Relaxed structures from a DFT study of these cases:
- trimethylindium adsorbed on amorphous Al2O3 with 7.2 OH per nm²
- the reaction InMe3 → InC2H6* + CH3* (InMe3 = trimethylindium) on amorphous Al2O3 with 7.2 OH per nm²
- the reaction InMe3 → InMe2* + Me* (InMe3 = trimethylindium) on amorphous Al2O3 with 7.2 OH per nm²
- the reaction O-H* + InMe3 → O-InMe2* + CH4 (InMe3 = trimethylindium) on amorphous Al2O3 with 7.2 OH per nm²

They can include metastable forms and reference structures, such as a clean host or a free molecule. Learned potentials proposed many of the starting structures, and made any amorphous part.

A slab (Al36C2H19InO61), relaxed in r2SCAN+rVV10 with the first 52 atoms held:
119
Lattice="10.3634 0 0 -0.0736 10.699 0 0 0 32.5" pbc="T T F"
H 0.559 4.656 6
H 9.607 0.713 6.198
H 5.632 10.403 6.731
O 0.467 5.129 6.828
O 9.748 10.666 6.761
H 9.216 6.821 7.071
O 5.081 10.394 7.52
H 5.85 3.325 7.611
H 1.074 0.032 7.696
O 8.667 6.339 7.703
O 9.895 2.857 7.856
O 7.309 9.059 7.923
O 7.394 1.112 8.008
O 5.21 2.731 8.013
O 2.407 3.369 8.13
Al 9.449 4.684 8.081
Al 1.776 5.05 8.104
O 2.843 6.349 8.106
Al 8.641 10.293 8.097
O 1.708 0.529 8.281
Al 1.059 2.227 8.485
Al 5.694 1.061 8.626
O 7.882 4.029 8.639
O 9.609 8.793 8.656
Al 8.473 2.212 8.85
Al 5.698 9.097 8.78
Al 8.071 7.672 8.858
O 3.776 9.044 9.201
Al 3.864 3.176 9.336
O 0.419 4.942 9.326
O 9.387 0.712 9.424
Al 3.141 7.388 9.432
O 4.031 1.361 9.509
O 6.329 7.542 9.528
Al 2.936 10.63 9.5
O 5.972 10.427 9.972
Al 6.879 4.149 10.114
O 0.801 2.328 10.245
O 5.134 4.168 10.174
Al 10.305 8.272 10.16
O 1.593 7.613 10.329
O 9.011 7.104 10.36
O 7.605 2.534 10.503
O 2.728 4.054 10.619
Al 0.226 0.58 10.739
O 4.096 6.629 10.674
Al 0.954 4.024 10.782
O 1.936 10.629 10.955
O 7.274 5.504 11.122
Al 5.875 6.843 11.183
O 9.971 9.604 11.252
Al 4.009 4.947 11.604
Al 8.884 5.933 11.692
Al 5.938 10.139 11.67
O 10.062 4.559 11.963
Al 8.063 1.786 12.06
Al 1.977 7.269 12.08
O 9.811 1.377 12.201
O 6.332 8.413 12.179
O 7.217 0.347 12.456
O 2.456 5.642 12.559
O 5.23 5.947 12.61
O 4.432 10.549 12.571
O 0.268 7.461 12.702
Al 2.549 10.381 12.715
O 4.503 3.555 12.785
Al 10.047 9.157 12.897
O 2.753 8.516 13.055
O 7.581 3.026 13.194
O 2.285 1.431 13.316
O 8.626 5.952 13.5
O 0.862 10.217 13.548
Al 0.406 1.214 13.702
Al 3.461 2.591 13.82
Al 5.987 3.274 13.812
Al 9.712 4.401 13.814
Al 7.02 8.53 13.837
O 8.779 8.66 13.987
Al 5.036 0.123 14.268
Al 2.27 5.346 14.298
Al 5.13 6.119 14.307
O 0.293 2.925 14.36
O 4.992 1.871 14.538
Al 9.962 7.074 14.472
O 0.561 5.549 14.557
H 1.237 3.252 14.694
O 2.605 3.733 14.812
O 6.479 7.145 14.778
O 6.468 9.991 14.761
O 9.395 0.917 14.918
O 6.044 4.698 14.912
O 3.49 6.548 14.854
Al 2.861 8.322 14.919
O 3.541 10.047 15.007
Al 7.634 5.642 15.059
O 8.655 4.169 15.303
O 1.014 8.057 15.252
Al 7.945 10.691 15.548
Al 9.13 2.528 15.806
O 8.837 6.766 15.937
H 0.755 8.527 16.053
O 7.54 1.618 16.234
H 8.505 7.611 16.306
H 0.488 10.471 16.543
O 3.277 8.334 16.739
O 8.296 9.48 16.753
H 6.927 1.789 16.951
In 3.127 10.46 17.147
O 10.044 2.587 17.271
H 3.074 7.57 17.279
H 8.919 9.73 17.439
H 5.058 1.65 17.491
H -0.009 3.452 17.538
C 1.012 10.479 17.5
H 5.844 0.04 17.695
C 4.979 0.657 17.938
H 0.744 0.66 18.04
H 0.785 9.57 18.067
H 4.907 0.765 19.02

A slab (Al36C2H19InO61), relaxed in r2SCAN+rVV10 with the first 52 atoms held:
119
Lattice="10.3634 0 0 -0.0736 10.699 0 0 0 32.5" pbc="T T F"
H 0.559 4.656 6
H 9.607 0.713 6.198
H 5.632 10.403 6.731
O 0.467 5.129 6.828
O 9.748 10.666 6.761
H 9.216 6.821 7.071
O 5.081 10.394 7.52
H 5.85 3.325 7.611
H 1.074 0.032 7.696
O 8.667 6.339 7.703
O 9.895 2.857 7.856
O 7.309 9.059 7.923
O 7.394 1.112 8.008
O 5.21 2.731 8.013
O 2.407 3.369 8.13
Al 9.449 4.684 8.081
Al 1.776 5.05 8.104
O 2.843 6.349 8.106
Al 8.641 10.293 8.097
O 1.708 0.529 8.281
Al 1.059 2.227 8.485
Al 5.694 1.061 8.626
O 7.882 4.029 8.639
O 9.609 8.793 8.656
Al 8.473 2.212 8.85
Al 5.698 9.097 8.78
Al 8.071 7.672 8.858
O 3.776 9.044 9.201
Al 3.864 3.176 9.336
O 0.419 4.942 9.326
O 9.387 0.712 9.424
Al 3.141 7.388 9.432
O 4.031 1.361 9.509
O 6.329 7.542 9.528
Al 2.936 10.63 9.5
O 5.972 10.427 9.972
Al 6.879 4.149 10.114
O 0.801 2.328 10.245
O 5.134 4.168 10.174
Al 10.305 8.272 10.16
O 1.593 7.613 10.329
O 9.011 7.104 10.36
O 7.605 2.534 10.503
O 2.728 4.054 10.619
Al 0.226 0.58 10.739
O 4.096 6.629 10.674
Al 0.954 4.024 10.782
O 1.936 10.629 10.955
O 7.274 5.504 11.122
Al 5.875 6.843 11.183
O 9.971 9.604 11.252
Al 4.009 4.947 11.604
Al 8.883 5.93 11.689
Al 5.935 10.139 11.671
O 10.064 4.559 11.962
Al 8.065 1.78 12.06
Al 1.979 7.273 12.082
O 9.816 1.374 12.206
O 6.325 8.411 12.181
O 7.227 0.335 12.448
O 2.464 5.651 12.569
O 5.235 5.942 12.605
O 4.432 10.549 12.582
O 0.272 7.468 12.703
Al 2.547 10.382 12.709
O 4.502 3.552 12.788
Al 10.042 9.164 12.896
O 2.749 8.522 13.059
O 7.576 3.017 13.194
O 2.291 1.423 13.329
O 8.627 5.95 13.496
O 0.864 10.213 13.551
Al 0.407 1.21 13.714
Al 3.461 2.592 13.83
Al 5.987 3.267 13.816
Al 9.717 4.397 13.814
Al 7.021 8.535 13.835
O 8.777 8.653 13.977
Al 5.037 0.117 14.282
Al 2.274 5.358 14.31
Al 5.14 6.117 14.298
O 0.3 2.923 14.363
O 4.99 1.867 14.547
Al 9.96 7.073 14.455
O 0.559 5.542 14.555
H 1.239 3.255 14.697
O 2.611 3.743 14.817
O 6.481 7.148 14.781
O 6.478 9.993 14.763
O 9.392 0.923 14.924
O 6.05 4.699 14.908
O 3.513 6.559 14.864
Al 2.842 8.323 14.923
O 3.581 10.005 15.047
Al 7.64 5.643 15.057
O 1.013 8.038 15.25
O 8.654 4.167 15.297
Al 7.951 10.688 15.56
Al 9.122 2.529 15.814
O 8.845 6.769 15.932
O 7.532 1.615 16.244
H 0.953 7.983 16.212
H 8.515 7.619 16.293
H 0.602 10.287 16.508
O 3.06 8.244 16.809
O 8.294 9.473 16.759
H 6.951 1.772 16.99
H 3.667 7.575 17.127
In 3.181 10.386 17.208
O 10.019 2.618 17.286
H 9.004 9.684 17.371
H 10.326 3.489 17.54
C 1.065 10.534 17.464
H 5.874 10.494 17.674
H 0.778 0.808 17.787
H 5.197 1.412 17.908
C 5.099 0.34 18.086
H 0.815 9.766 18.202
H 5.072 0.18 19.164

A slab (Al36C3H23InO61), relaxed in r2SCAN+rVV10 with the first 52 atoms held:
124
Lattice="10.3634 0 0 -0.0736 10.699 0 0 0 32.5" pbc="T T F"
H 0.559 4.656 6
H 9.607 0.713 6.198
H 5.632 10.403 6.731
O 0.467 5.129 6.828
O 9.748 10.666 6.761
H 9.216 6.821 7.071
O 5.081 10.394 7.52
H 5.85 3.325 7.611
H 1.074 0.032 7.696
O 8.667 6.339 7.703
O 9.895 2.857 7.856
O 7.309 9.059 7.923
O 7.394 1.112 8.008
O 5.21 2.731 8.013
O 2.407 3.369 8.13
Al 9.449 4.684 8.081
Al 1.776 5.05 8.104
O 2.843 6.349 8.106
Al 8.641 10.293 8.097
O 1.708 0.529 8.281
Al 1.059 2.227 8.485
Al 5.694 1.061 8.626
O 7.882 4.029 8.639
O 9.609 8.793 8.656
Al 8.473 2.212 8.85
Al 5.698 9.097 8.78
Al 8.071 7.672 8.858
O 3.776 9.044 9.201
Al 3.864 3.176 9.336
O 0.419 4.942 9.326
O 9.387 0.712 9.424
Al 3.141 7.388 9.432
O 4.031 1.361 9.509
O 6.329 7.542 9.528
Al 2.936 10.63 9.5
O 5.972 10.427 9.972
Al 6.879 4.149 10.114
O 0.801 2.328 10.245
O 5.134 4.168 10.174
Al 10.305 8.272 10.16
O 1.593 7.613 10.329
O 9.011 7.104 10.36
O 7.605 2.534 10.503
O 2.728 4.054 10.619
Al 0.226 0.58 10.739
O 4.096 6.629 10.674
Al 0.954 4.024 10.781
O 1.936 10.629 10.955
O 7.274 5.504 11.122
Al 5.875 6.843 11.183
O 9.971 9.604 11.252
Al 4.009 4.947 11.604
Al 5.9 10.134 11.645
Al 8.897 5.93 11.706
O 10.043 4.527 11.935
Al 8.037 1.838 12.097
Al 1.995 7.273 12.071
O 9.735 1.304 12.204
O 6.377 8.453 12.194
O 4.388 10.559 12.486
O 6.866 0.609 12.579
O 2.465 5.642 12.562
O 5.233 5.966 12.615
O 0.291 7.438 12.662
Al 2.555 10.393 12.68
O 4.526 3.569 12.771
Al 10.107 9.128 12.909
O 2.766 8.529 13.042
O 2.291 1.455 13.308
O 7.728 3.121 13.293
O 8.64 5.956 13.488
O 0.906 10.235 13.511
Al 0.388 1.22 13.706
Al 3.53 2.544 13.777
Al 6.044 3.353 13.786
Al 9.542 4.364 13.823
Al 7.07 8.44 13.877
Al 5.354 0.226 14.03
O 8.822 8.633 13.995
Al 2.223 5.401 14.294
Al 5.157 6.125 14.321
O 0.074 2.879 14.352
Al 9.908 6.996 14.416
O 5.088 1.912 14.497
O 0.516 5.469 14.553
H 1.639 3.338 14.847
O 2.572 3.705 14.769
O 6.606 9.958 14.753
O 5.981 4.67 14.928
O 3.493 6.543 14.852
O 6.471 7.144 14.86
Al 2.856 8.328 14.903
O 3.862 10.025 14.878
O 9.472 0.741 14.963
O 0.993 8.019 15.132
O 8.661 4.212 15.607
Al 8.054 10.543 15.624
Al 9.183 2.425 15.678
Al 7.394 5.636 15.748
H 3.861 10.064 15.853
O 8.964 6.755 16.024
H 0.839 8.33 16.033
O 7.641 1.513 16.276
H 8.729 7.624 16.427
H 6.824 1.876 16.622
O 3.046 8.613 16.656
O 8.456 9.369 16.85
H 1.748 6.436 16.957
O 10.218 2.608 17.115
H 2.28 4.744 17.124
H 3.196 7.874 17.245
H 5.525 6.237 17.323
In 9.942 4.844 17.487
C 1.622 5.517 17.521
C 6.521 5.813 17.517
H 7.901 9.302 17.629
H 10.121 2.039 17.88
H 6.342 4.873 18.047
H 7.002 6.487 18.232
H 1.9 5.702 18.56
H 8.007 3.788 19.129
C 8.815 4.497 19.299
H 8.4 5.399 19.742
H 9.531 4.059 20
